Relaxed structures from a DFT study of Mo on Se's site in free-standing monolayer 2H-WSe2

They can include metastable forms and reference structures, such as a clean host or a free molecule. Learned potentials proposed many of the starting structures, and made any amorphous part.

A slab (MoSe71W36, charge +1, net moment 3 μB), relaxed in r2SCAN+rVV10:
108
Lattice="19.7951 0 0 -9.8975 17.143 0 0 0 19" pbc="T T F"
Se -0.002 1.902 7.654
Se 3.348 1.87 7.78
Se 16.486 1.907 7.81
Se -1.662 4.766 7.814
Se 1.646 4.815 7.78
Se -0.004 7.651 7.845
Se -8.246 16.173 7.817
Se -4.918 16.164 7.842
Se 8.248 16.177 7.813
Se 6.607 1.908 7.877
Se 9.902 1.907 7.893
Se 13.196 1.908 7.879
Se 4.954 4.762 7.862
Se 8.248 4.76 7.896
Se 11.541 4.761 7.894
Se 14.836 4.763 7.87
Se -3.31 7.622 7.866
Se 3.309 7.618 7.882
Se 6.599 7.617 7.898
Se 9.895 7.616 7.901
Se 13.189 7.616 7.892
Se -4.953 10.471 7.886
Se -1.651 10.48 7.878
Se 1.657 10.482 7.881
Se 4.957 10.474 7.897
Se 8.247 10.468 7.898
Se 11.542 10.469 7.894
Se -6.599 13.318 7.868
Se -3.292 13.324 7.877
Se 0.008 13.333 7.884
Se 3.304 13.328 7.884
Se 6.605 13.327 7.885
Se 9.897 13.321 7.874
Se -1.637 16.187 7.878
Se 1.651 16.19 7.882
Se 4.944 16.184 7.869
W 1.601 2.825 9.349
W -0.008 0.1 9.422
W -1.57 2.798 9.421
W 13.202 0.002 9.541
W 16.529 0.017 9.49
W 4.921 2.855 9.513
W 14.874 2.852 9.524
W -3.294 5.707 9.517
W -0.01 5.718 9.473
W 3.284 5.681 9.516
W -1.654 8.564 9.532
W 1.645 8.567 9.535
W -3.299 11.425 9.547
W 0.002 11.425 9.547
W -8.249 14.29 9.52
W -4.952 14.28 9.531
W -1.647 14.283 9.545
W 4.956 14.286 9.544
W 8.264 14.311 9.529
W -6.592 17.125 9.472
W -3.301 17.136 9.532
W 8.245 2.852 9.557
W 11.556 2.857 9.558
W 6.588 5.705 9.555
W 9.895 5.711 9.566
W 13.198 5.708 9.553
W 4.946 8.565 9.56
W 8.246 8.567 9.568
W 11.547 8.569 9.564
W 14.848 8.564 9.551
W -6.6 11.429 9.552
W 3.303 11.427 9.555
W 6.606 11.432 9.563
W 9.895 11.43 9.557
W 1.658 14.287 9.55
W 0.003 17.141 9.552
Se 3.191 1.868 11.13
Se -1.603 4.68 11.134
Se 1.562 4.674 11.135
Se -8.29 16.271 11.134
Se 6.563 1.899 11.196
Se 9.9 1.901 11.221
Se 13.23 1.904 11.207
Se 16.601 1.902 11.155
Se 4.919 4.739 11.199
Se 14.87 4.75 11.197
Se 8.237 4.753 11.225
Se 11.553 4.757 11.227
Se -3.288 7.595 11.203
Se -0.007 7.595 11.181
Se 3.279 7.582 11.199
Se 6.589 7.608 11.228
Se 9.898 7.615 11.233
Se 13.204 7.611 11.222
Se -4.947 10.473 11.215
Se -1.649 10.465 11.207
Se 1.648 10.466 11.213
Se 4.949 10.475 11.225
Se 8.25 10.479 11.231
Se 11.548 10.481 11.224
Se -3.304 13.334 11.207
Se 0.004 13.332 11.212
Se 3.308 13.337 11.217
Se -6.608 13.351 11.203
Se 6.618 13.361 11.21
Se 9.904 13.357 11.202
Se -4.966 16.191 11.18
Se -1.656 16.189 11.21
Se 1.66 16.193 11.215
Se 4.986 16.211 11.183
Se 8.301 16.286 11.16
Mo 0.26 2.039 11.346

A slab (MoSe71W36, charge +1, net moment 5 μB), relaxed in r2SCAN+rVV10:
108
Lattice="19.7951 0 0 -9.8975 17.143 0 0 0 19" pbc="T T F"
Se 0 1.904 7.514
Se 3.307 1.915 7.644
Se 16.49 1.917 7.644
Se -1.664 4.761 7.644
Se 1.663 4.761 7.644
Se -8.254 16.178 7.646
Se 8.257 16.179 7.644
Se 6.601 1.911 7.71
Se 9.898 1.909 7.725
Se 13.194 1.911 7.709
Se 4.957 4.766 7.707
Se 8.251 4.764 7.728
Se 11.544 4.764 7.727
Se 14.838 4.766 7.706
Se -3.306 7.618 7.709
Se 0 7.626 7.694
Se 3.307 7.617 7.71
Se 6.602 7.62 7.727
Se 9.898 7.619 7.734
Se 13.193 7.62 7.727
Se -4.953 10.473 7.725
Se -1.652 10.477 7.713
Se 1.653 10.476 7.713
Se 4.954 10.473 7.725
Se 8.249 10.472 7.727
Se 11.546 10.472 7.728
Se -6.603 13.328 7.71
Se -3.299 13.33 7.714
Se 0 13.333 7.717
Se 3.3 13.33 7.713
Se 6.604 13.328 7.709
Se 9.898 13.324 7.707
Se -4.941 16.186 7.695
Se -1.647 16.192 7.714
Se 1.648 16.192 7.713
Se 4.943 16.186 7.693
W 0 0.09 9.248
W -1.571 2.811 9.248
W 1.573 2.811 9.246
W 3.269 0.017 9.32
W 16.527 0.017 9.318
W 0 5.677 9.319
W 6.592 0.005 9.371
W 9.898 0 9.384
W 13.204 0.005 9.37
W 4.928 2.856 9.359
W 8.241 2.858 9.389
W 11.555 2.858 9.389
W 14.868 2.856 9.358
W -3.288 5.696 9.358
W 3.288 5.695 9.359
W 6.595 5.712 9.388
W 9.898 5.713 9.398
W 13.2 5.712 9.388
W -4.946 8.565 9.389
W -1.651 8.563 9.37
W 1.651 8.562 9.371
W 4.946 8.564 9.389
W 8.247 8.571 9.398
W 11.548 8.571 9.398
W -6.602 11.434 9.39
W -3.299 11.427 9.384
W 0.001 11.423 9.38
W 3.3 11.428 9.383
W 6.603 11.434 9.389
W 9.898 11.432 9.389
W -8.258 14.304 9.359
W -4.956 14.288 9.371
W -1.653 14.287 9.38
W 1.654 14.287 9.379
W 4.957 14.289 9.37
W 8.259 14.305 9.359
Se 3.196 1.902 10.981
Se 6.57 1.904 11.039
Se 13.227 1.904 11.038
Se 16.6 1.902 10.98
Se -1.597 4.672 10.981
Se 1.595 4.672 10.981
Se 4.929 4.75 11.036
Se 14.866 4.75 11.035
Se -3.284 7.593 11.039
Se 0 7.577 11.013
Se 3.284 7.593 11.039
Se -1.647 10.465 11.044
Se 1.649 10.465 11.043
Se -3.306 13.339 11.044
Se 0.001 13.333 11.043
Se 3.308 13.34 11.043
Se -6.612 13.358 11.04
Se 6.613 13.359 11.039
Se 9.898 13.356 11.036
Se -4.983 16.21 11.014
Se -1.658 16.194 11.044
Se 1.66 16.194 11.043
Se 4.985 16.211 11.012
Se -8.298 16.281 10.982
Se 8.299 16.282 10.98
Se 9.898 1.903 11.052
Se 8.242 4.758 11.059
Se 11.554 4.758 11.059
Se 6.592 7.615 11.059
Se 9.898 7.619 11.065
Se 13.203 7.615 11.059
Se -4.947 10.476 11.052
Se 4.948 10.476 11.052
Se 8.248 10.484 11.059
Se 11.547 10.483 11.059
Mo 0.006 1.91 11.486

A slab (MoSe71W36, charge +1, net moment 3 μB), relaxed in HSE06:
108
Lattice="19.7233 0 0 -9.8616 17.0809 0 0 0 19" pbc="T T F"
Se -0.002 1.898 7.635
Se 3.337 1.869 7.743
Se 1.643 4.801 7.742
Se 6.582 1.905 7.842
Se 13.149 1.905 7.845
Se 16.431 1.908 7.777
Se -1.658 4.74 7.786
Se 4.937 4.749 7.827
Se 14.782 4.747 7.837
Se -3.299 7.591 7.834
Se -0.008 7.62 7.813
Se 3.296 7.592 7.845
Se -1.649 10.443 7.842
Se 1.648 10.444 7.844
Se -6.581 13.276 7.835
Se -3.285 13.278 7.842
Se 0.003 13.286 7.847
Se 3.289 13.282 7.847
Se 6.582 13.282 7.847
Se 9.858 13.276 7.839
Se -8.228 16.123 7.789
Se -4.909 16.11 7.812
Se -1.636 16.132 7.843
Se 1.643 16.134 7.846
Se 4.925 16.128 7.83
Se 8.223 16.123 7.778
Se 9.865 1.902 7.856
Se 8.219 4.746 7.859
Se 11.499 4.746 7.858
Se 6.576 7.592 7.86
Se 9.858 7.59 7.864
Se 13.141 7.59 7.857
Se -4.938 10.434 7.851
Se 4.936 10.438 7.858
Se 8.216 10.433 7.86
Se 11.499 10.433 7.858
W 1.609 2.827 9.312
W -0.023 0.099 9.391
W -1.571 2.78 9.39
W -0.007 5.692 9.436
W -6.577 17.075 9.436
W 9.863 0.001 9.512
W 13.154 0.005 9.501
W 16.47 0.019 9.451
W 8.214 2.846 9.517
W 11.513 2.848 9.518
W 14.823 2.844 9.49
W 4.904 2.851 9.477
W 3.275 5.665 9.478
W 6.565 5.688 9.515
W 9.859 5.692 9.526
W 13.149 5.689 9.515
W 16.439 5.682 9.483
W -1.65 8.534 9.494
W 1.637 8.535 9.496
W 4.928 8.537 9.518
W 8.216 8.539 9.526
W 11.503 8.539 9.524
W 14.793 8.534 9.512
W -3.291 11.385 9.508
W -0.001 11.385 9.507
W 3.288 11.387 9.513
W 6.579 11.393 9.52
W 9.857 11.391 9.517
W 13.144 11.391 9.513
W -4.939 14.232 9.494
W -1.645 14.234 9.506
W 1.648 14.236 9.509
W 4.938 14.236 9.502
W 11.496 14.243 9.485
W 8.231 14.263 9.492
W -3.294 17.078 9.494
Se 3.188 1.867 11.097
Se 16.536 1.89 11.119
Se -1.6 4.666 11.093
Se 1.563 4.669 11.099
Se -0.009 7.567 11.138
Se -4.954 16.136 11.138
Se -8.263 16.212 11.096
Se 4.965 16.153 11.139
Se 8.259 16.224 11.122
Se 6.541 1.896 11.154
Se 9.863 1.896 11.177
Se 13.18 1.898 11.164
Se 4.905 4.729 11.158
Se 8.208 4.739 11.182
Se 11.51 4.741 11.184
Se 14.813 4.735 11.159
Se -3.278 7.569 11.161
Se 3.268 7.561 11.155
Se 6.565 7.585 11.183
Se 9.86 7.59 11.189
Se 13.154 7.587 11.18
Se -4.933 10.437 11.173
Se -1.646 10.429 11.164
Se 1.64 10.429 11.168
Se 4.929 10.44 11.179
Se 8.217 10.444 11.185
Se 11.504 10.445 11.18
Se -6.588 13.305 11.162
Se -3.295 13.287 11.164
Se 0 13.285 11.168
Se 3.295 13.292 11.171
Se 6.59 13.313 11.165
Se 9.863 13.308 11.162
Se -1.653 16.134 11.166
Se 1.653 16.135 11.17
Mo 0.338 2.067 11.365

A slab (MoSe71W36, net moment 2 μB), relaxed in HSE06:
108
Lattice="19.7233 0 0 -9.8616 17.0809 0 0 0 19" pbc="T T F"
Se 0.002 1.896 7.665
Se 3.303 1.891 7.812
Se 16.408 1.88 7.8
Se -1.644 4.778 7.799
Se 1.652 4.771 7.804
Se 0.001 7.625 7.848
Se -8.205 16.122 7.813
Se 4.904 16.115 7.849
Se 8.201 16.112 7.806
Se 6.574 1.904 7.885
Se 9.861 1.903 7.898
Se 13.147 1.904 7.884
Se 4.939 4.746 7.872
Se 8.222 4.745 7.901
Se 11.506 4.745 7.903
Se 14.792 4.744 7.876
Se -3.295 7.591 7.882
Se 3.297 7.595 7.875
Se 6.58 7.59 7.898
Se 9.865 7.589 7.906
Se 13.148 7.589 7.902
Se -4.936 10.436 7.897
Se -1.649 10.446 7.883
Se 1.647 10.447 7.88
Se 4.936 10.436 7.891
Se 8.221 10.433 7.898
Se 11.506 10.434 7.901
Se -6.58 13.282 7.884
Se -3.288 13.282 7.886
Se -0.003 13.287 7.886
Se 3.282 13.279 7.881
Se 6.577 13.276 7.876
Se 9.864 13.277 7.872
Se -4.914 16.122 7.859
Se -1.641 16.134 7.887
Se 1.635 16.133 7.884
W -0.011 0.081 9.409
W -1.576 2.809 9.385
W 1.568 2.817 9.407
W 3.281 0.003 9.484
W 6.567 0.001 9.539
W 13.153 -0.002 9.534
W 4.902 2.848 9.523
W 14.822 2.842 9.521
W -3.269 5.672 9.52
W 0.008 5.701 9.471
W 3.279 5.679 9.516
W -1.641 8.539 9.533
W 1.644 8.54 9.53
W 0 11.388 9.545
W 3.289 11.387 9.547
W -4.936 14.239 9.538
W -1.646 14.236 9.548
W 1.644 14.235 9.545
W 4.932 14.234 9.531
W 8.228 14.248 9.516
W 11.49 14.256 9.522
W 6.574 17.07 9.473
W 9.86 0.001 9.553
W 8.211 2.846 9.559
W 11.512 2.845 9.559
W 6.569 5.689 9.554
W 9.864 5.692 9.567
W 13.16 5.687 9.557
W -4.926 8.536 9.558
W 4.929 8.537 9.552
W 8.219 8.539 9.564
W 11.508 8.539 9.567
W -6.577 11.393 9.558
W -3.289 11.388 9.552
W 6.576 11.391 9.552
W 9.862 11.393 9.554
Se 3.175 1.889 11.141
Se 16.55 1.87 11.133
Se -1.564 4.663 11.131
Se 1.587 4.674 11.132
Se -8.266 16.231 11.141
Se 8.253 16.215 11.133
Se 6.538 1.899 11.2
Se 9.861 1.896 11.218
Se 13.185 1.894 11.198
Se 4.904 4.733 11.195
Se 8.21 4.741 11.222
Se 11.516 4.739 11.223
Se 14.826 4.726 11.197
Se -3.267 7.563 11.197
Se 0.004 7.57 11.174
Se 3.272 7.568 11.193
Se 6.566 7.587 11.218
Se 9.862 7.591 11.228
Se 13.159 7.585 11.222
Se -4.929 10.44 11.217
Se -1.642 10.431 11.205
Se 1.643 10.431 11.202
Se 4.93 10.439 11.212
Se 8.218 10.447 11.218
Se 11.505 10.447 11.221
Se -6.593 13.315 11.199
Se -3.296 13.291 11.207
Se 0 13.285 11.207
Se 3.294 13.289 11.203
Se 6.588 13.31 11.194
Se 9.859 13.313 11.195
Se -4.958 16.147 11.182
Se -1.654 16.136 11.208
Se 1.651 16.134 11.206
Se 4.953 16.139 11.175
Mo -0.066 1.946 11.335

A slab (MoSe71W36, charge -1, net moment 3 μB), relaxed in r2SCAN+rVV10:
108
Lattice="19.7951 0 0 -9.8975 17.143 0 0 0 19" pbc="T T F"
Se 0 1.904 7.685
Se 3.325 1.892 7.758
Se 6.605 1.905 7.83
Se 9.898 1.905 7.846
Se 13.191 1.905 7.83
Se 16.472 1.893 7.759
Se -1.652 4.789 7.759
Se 1.652 4.789 7.759
Se 4.953 4.763 7.822
Se 8.25 4.761 7.847
Se 11.546 4.761 7.847
Se 14.843 4.764 7.822
Se -3.303 7.624 7.83
Se 0 7.642 7.81
Se 3.304 7.624 7.829
Se 6.6 7.62 7.847
Se 13.196 7.62 7.847
Se -4.949 10.475 7.846
Se -1.651 10.482 7.838
Se 1.651 10.482 7.838
Se 4.95 10.475 7.846
Se 8.247 10.474 7.847
Se 11.548 10.474 7.847
Se -6.596 13.327 7.83
Se -3.294 13.329 7.838
Se 0 13.333 7.842
Se 3.295 13.329 7.838
Se 6.596 13.327 7.83
Se 9.898 13.329 7.822
Se -8.226 16.174 7.759
Se -4.928 16.178 7.81
Se -1.643 16.188 7.838
Se 1.644 16.188 7.838
Se 4.929 16.178 7.81
Se 8.226 16.174 7.759
Se 9.898 7.619 7.853
W 0 0.038 9.378
W 3.3 0 9.44
W 16.496 -0.001 9.44
W -1.616 2.838 9.378
W 1.618 2.838 9.377
W 0 5.714 9.44
W 6.597 -0.002 9.491
W 13.199 -0.002 9.491
W 4.933 2.852 9.471
W 8.244 2.854 9.507
W 11.552 2.854 9.508
W 14.863 2.852 9.471
W -3.287 5.702 9.471
W 3.287 5.702 9.471
W 6.593 5.71 9.504
W 9.898 5.712 9.515
W 13.203 5.711 9.504
W -4.944 8.569 9.508
W -1.648 8.57 9.491
W 1.648 8.57 9.491
W 4.944 8.568 9.507
W 8.247 8.572 9.515
W 11.549 8.572 9.515
W -6.598 11.434 9.508
W -3.298 11.429 9.507
W 0 11.428 9.505
W 3.298 11.429 9.507
W 6.598 11.434 9.507
W 9.898 11.435 9.504
W -8.252 14.302 9.471
W -4.948 14.287 9.491
W -1.65 14.286 9.505
W 1.65 14.285 9.505
W 4.949 14.287 9.491
W 8.252 14.302 9.471
W 0 17.141 9.507
Se 3.205 1.897 11.1
Se 16.591 1.897 11.101
Se -1.596 4.683 11.101
Se 1.596 4.683 11.1
Se 4.923 4.746 11.147
Se 14.872 4.747 11.147
Se 0 7.593 11.138
Se 9.898 13.363 11.147
Se -4.971 16.203 11.138
Se 4.971 16.203 11.139
Se -8.289 16.276 11.101
Se 8.29 16.275 11.101
Se 6.569 1.904 11.155
Se 9.898 1.903 11.171
Se 13.227 1.904 11.155
Se 8.24 4.757 11.173
Se 11.556 4.757 11.173
Se -3.283 7.593 11.155
Se 3.284 7.593 11.155
Se 6.591 7.613 11.173
Se 9.898 7.619 11.179
Se 13.205 7.613 11.173
Se -4.947 10.477 11.172
Se -1.648 10.468 11.166
Se 1.649 10.468 11.166
Se 4.948 10.476 11.171
Se 8.249 10.485 11.173
Se 11.547 10.485 11.173
Se -3.305 13.338 11.166
Se 0 13.333 11.169
Se 3.306 13.338 11.166
Se -6.613 13.359 11.155
Se 6.613 13.359 11.155
Se -1.657 16.193 11.166
Se 1.658 16.193 11.166
Mo 0.002 1.905 11.315

A slab (MoSe71W36, charge -1, net moment 1 μB), relaxed in r2SCAN+rVV10:
108
Lattice="19.7951 0 0 -9.8975 17.143 0 0 0 19" pbc="T T F"
Se 1.674 4.947 7.704
Se 8.106 16.081 7.71
Se 0.096 1.849 7.914
Se 3.333 1.89 7.897
Se 6.599 1.917 7.94
Se 9.91 1.908 7.94
Se 13.224 1.905 7.927
Se 16.558 1.886 7.906
Se -1.6 4.719 7.906
Se 11.586 4.747 7.938
Se 14.897 4.733 7.945
Se 4.977 4.776 7.881
Se 8.279 4.753 7.919
Se -3.284 7.596 7.926
Se 6.62 7.622 7.884
Se 9.93 7.6 7.916
Se 13.229 7.592 7.937
Se -0.015 7.672 7.88
Se 3.315 7.689 7.855
Se -4.944 10.463 7.94
Se -1.672 10.499 7.92
Se 1.623 10.513 7.884
Se 4.933 10.487 7.87
Se 8.256 10.455 7.884
Se 11.571 10.452 7.918
Se -6.606 13.323 7.939
Se 3.256 13.341 7.885
Se 6.548 13.286 7.855
Se 9.9 13.3 7.881
Se -3.329 13.35 7.949
Se -0.038 13.357 7.922
Se -8.214 16.161 7.893
Se 1.62 16.201 7.92
Se 4.898 16.18 7.881
Se -4.971 16.203 7.956
Se -1.679 16.209 7.95
W 1.758 3.142 9.433
W 9.721 16.905 9.433
W 0.066 5.752 9.515
W 3.311 5.788 9.505
W 1.654 8.609 9.537
W 4.96 8.596 9.537
W 3.285 11.439 9.547
W 6.584 11.409 9.537
W 8.192 14.239 9.505
W 4.921 14.266 9.538
W 6.601 17.073 9.516
W 3.289 0 9.628
W 6.57 0.017 9.619
W 9.887 0.006 9.603
W -1.529 2.787 9.566
W 11.575 2.846 9.602
W 14.904 2.814 9.586
W 4.937 2.894 9.571
W 8.258 2.864 9.599
W -3.231 5.687 9.586
W 6.616 5.727 9.556
W 9.923 5.705 9.589
W 13.238 5.691 9.604
W -4.924 8.552 9.602
W -1.65 8.589 9.576
W 8.262 8.563 9.558
W 11.569 8.553 9.589
W -3.309 11.436 9.603
W -0.014 11.447 9.576
W 9.896 11.405 9.556
W 13.197 11.414 9.598
W -4.976 14.3 9.618
W -1.673 14.3 9.607
W 1.628 14.292 9.576
W 11.512 14.273 9.57
W 3.286 17.136 9.576
Mo 0.613 1.556 10.875
Se 16.627 1.829 11.216
Se -1.517 4.688 11.215
Se 4.94 4.82 11.205
Se 8.252 4.777 11.245
Se 1.684 4.87 11.217
Se 0.021 7.636 11.205
Se 6.6 7.633 11.214
Se 9.905 7.615 11.242
Se 3.311 7.661 11.197
Se 1.649 10.489 11.222
Se 4.94 10.483 11.21
Se 8.238 10.467 11.214
Se 11.536 10.464 11.245
Se 3.289 13.33 11.222
Se 6.57 13.304 11.198
Se 9.844 13.31 11.204
Se 8.178 16.109 11.213
Se 4.948 16.167 11.205
Se 6.575 1.944 11.259
Se 9.909 1.911 11.266
Se 13.243 1.885 11.255
Se 3.243 1.964 11.259
Se 14.917 4.722 11.25
Se 11.576 4.752 11.263
Se -3.258 7.59 11.255
Se 13.22 7.599 11.262
Se -4.947 10.463 11.265
Se -1.647 10.483 11.252
Se -6.641 13.33 11.258
Se -3.319 13.339 11.273
Se -0.01 13.34 11.253
Se -8.327 16.2 11.262
Se -4.969 16.201 11.296
Se -1.665 16.207 11.273
Se 1.647 16.187 11.252

A slab (MoSe71W36, charge -1, net moment 3 μB), relaxed in HSE06:
108
Lattice="19.7233 0 0 -9.8616 17.0809 0 0 0 19" pbc="T T F"
Se 0 1.898 7.67
Se 3.312 1.887 7.735
Se 16.412 1.887 7.735
Se -1.647 4.771 7.735
Se 1.647 4.771 7.735
Se -8.196 16.116 7.735
Se 8.197 16.115 7.735
Se 6.58 1.899 7.804
Se 9.861 1.899 7.818
Se 13.143 1.899 7.803
Se 4.934 4.747 7.797
Se 8.219 4.745 7.82
Se 11.504 4.745 7.82
Se 14.789 4.747 7.796
Se -3.291 7.596 7.803
Se 0 7.613 7.784
Se 3.292 7.595 7.803
Se 6.575 7.593 7.82
Se 9.862 7.591 7.826
Se 13.148 7.593 7.82
Se -4.932 10.438 7.818
Se -1.645 10.444 7.81
Se 1.645 10.444 7.81
Se 4.932 10.438 7.818
Se 8.218 10.437 7.82
Se 11.506 10.437 7.82
Se -6.573 13.279 7.803
Se -3.283 13.281 7.81
Se 0 13.285 7.814
Se 3.283 13.281 7.81
Se 6.573 13.279 7.803
Se 9.862 13.281 7.796
Se -4.912 16.121 7.785
Se -1.638 16.13 7.81
Se 1.638 16.13 7.81
Se 4.913 16.121 7.784
W 0 0.032 9.351
W 3.287 0.001 9.412
W 16.438 0 9.411
W -1.616 2.831 9.351
W 1.616 2.831 9.351
W 4.915 2.843 9.444
W 14.808 2.843 9.442
W -3.276 5.682 9.443
W 0 5.692 9.411
W 3.276 5.682 9.443
W -8.222 14.249 9.443
W 8.223 14.249 9.443
W 6.573 -0.001 9.461
W 9.862 -0.001 9.476
W 13.15 -0.001 9.46
W 8.214 2.844 9.477
W 11.509 2.844 9.476
W 6.569 5.69 9.474
W 9.862 5.692 9.484
W 13.154 5.69 9.473
W -4.926 8.538 9.477
W -1.642 8.54 9.461
W 1.642 8.54 9.461
W 4.927 8.538 9.477
W 8.217 8.541 9.484
W 11.507 8.541 9.484
W -6.574 11.392 9.477
W -3.286 11.387 9.476
W 0 11.387 9.474
W 3.287 11.388 9.476
W 6.575 11.392 9.477
W 9.862 11.393 9.474
W -4.931 14.235 9.461
W -1.644 14.234 9.474
W 1.644 14.234 9.474
W 4.931 14.236 9.461
Se 3.198 1.891 11.07
Se 6.546 1.897 11.122
Se 9.862 1.897 11.137
Se 13.177 1.897 11.121
Se 16.525 1.891 11.068
Se -1.594 4.671 11.069
Se 1.593 4.671 11.069
Se 4.907 4.731 11.115
Se 8.21 4.741 11.139
Se 11.513 4.74 11.138
Se 14.816 4.731 11.114
Se -3.272 7.567 11.121
Se 0 7.566 11.105
Se 3.273 7.567 11.122
Se 6.567 7.586 11.139
Se 9.862 7.591 11.144
Se 13.157 7.586 11.139
Se -4.93 10.439 11.137
Se -1.642 10.43 11.132
Se 1.643 10.431 11.132
Se 4.93 10.439 11.137
Se 8.219 10.447 11.139
Se 11.505 10.447 11.139
Se -6.588 13.309 11.122
Se -3.293 13.29 11.132
Se 0 13.285 11.135
Se 3.294 13.29 11.132
Se 6.588 13.31 11.121
Se 9.862 13.312 11.115
Se -4.953 16.144 11.105
Se -1.651 16.135 11.132
Se 1.651 16.135 11.132
Se 4.953 16.145 11.104
Se -8.256 16.212 11.069
Se 8.257 16.212 11.069
Mo 0 1.898 11.33

A slab (MoSe71W36, charge -2, net moment 2 μB), relaxed in r2SCAN+rVV10:
108
Lattice="19.7951 0 0 -9.8975 17.143 0 0 0 19" pbc="T T F"
Se 1.667 4.951 7.701
Se 8.094 16.081 7.702
Se 0.095 1.85 7.934
Se 3.332 1.886 7.896
Se 6.605 1.911 7.934
Se 9.91 1.906 7.942
Se 13.22 1.903 7.925
Se 16.553 1.887 7.908
Se -1.606 4.722 7.908
Se 11.581 4.749 7.938
Se 14.893 4.735 7.946
Se 4.967 4.767 7.891
Se 8.274 4.753 7.92
Se -3.286 7.6 7.925
Se 6.615 7.621 7.888
Se 9.926 7.603 7.918
Se 13.225 7.596 7.938
Se -0.016 7.67 7.887
Se 3.313 7.691 7.855
Se -4.943 10.465 7.941
Se -1.668 10.496 7.919
Se 1.624 10.511 7.887
Se 4.932 10.486 7.874
Se 8.255 10.46 7.887
Se 11.568 10.457 7.92
Se -6.6 13.324 7.934
Se -3.32 13.344 7.949
Se 3.257 13.339 7.887
Se 6.543 13.286 7.855
Se 9.902 13.314 7.891
Se -0.031 13.352 7.921
Se -8.215 16.17 7.895
Se -4.944 16.188 7.936
Se -1.669 16.203 7.949
Se 1.623 16.197 7.919
Se 4.898 16.18 7.886
W 1.762 3.148 9.432
W 9.704 16.9 9.432
W 0.063 5.746 9.518
W 3.292 5.796 9.506
W 1.657 8.609 9.54
W 4.955 8.596 9.54
W 6.581 11.411 9.54
W 4.92 14.261 9.54
W 8.174 14.251 9.506
W 6.603 17.073 9.518
W 6.579 0.01 9.614
W 9.893 0.001 9.602
W -1.544 2.796 9.578
W 11.575 2.847 9.601
W 14.894 2.814 9.586
W 4.942 2.868 9.569
W 8.255 2.86 9.597
W -3.238 5.695 9.586
W 6.612 5.726 9.557
W 9.919 5.706 9.589
W 13.233 5.693 9.602
W -4.926 8.552 9.601
W -1.653 8.59 9.577
W 8.258 8.565 9.56
W 11.565 8.557 9.589
W -3.302 11.432 9.602
W -0.012 11.444 9.577
W 3.284 11.438 9.55
W 9.895 11.41 9.557
W 13.198 11.42 9.597
W -4.966 14.297 9.614
W -1.662 14.293 9.605
W 1.63 14.289 9.577
W 11.534 14.286 9.569
W -6.562 17.121 9.611
W 3.281 17.137 9.577
Mo 0.587 1.567 10.882
Se 16.617 1.835 11.22
Se 3.234 1.951 11.241
Se -1.528 4.692 11.22
Se 14.912 4.724 11.248
Se 4.93 4.807 11.194
Se 8.247 4.775 11.243
Se 1.68 4.866 11.224
Se 0.018 7.633 11.204
Se 6.597 7.63 11.215
Se 9.901 7.617 11.242
Se 3.308 7.66 11.203
Se 1.648 10.488 11.225
Se 4.939 10.482 11.212
Se 8.238 10.472 11.215
Se 11.535 10.47 11.243
Se 3.289 13.329 11.225
Se 6.567 13.306 11.203
Se 9.849 13.326 11.194
Se 8.174 16.113 11.223
Se -8.321 16.222 11.242
Se 4.946 16.168 11.204
Se 6.579 1.935 11.259
Se 9.908 1.909 11.262
Se 13.238 1.885 11.256
Se 11.572 4.753 11.261
Se -3.262 7.593 11.256
Se 13.216 7.602 11.261
Se -4.947 10.465 11.262
Se -1.645 10.481 11.254
Se -6.633 13.334 11.259
Se -3.313 13.336 11.269
Se -0.005 13.337 11.253
Se -4.947 16.189 11.299
Se -1.658 16.202 11.269
Se 1.648 16.184 11.254
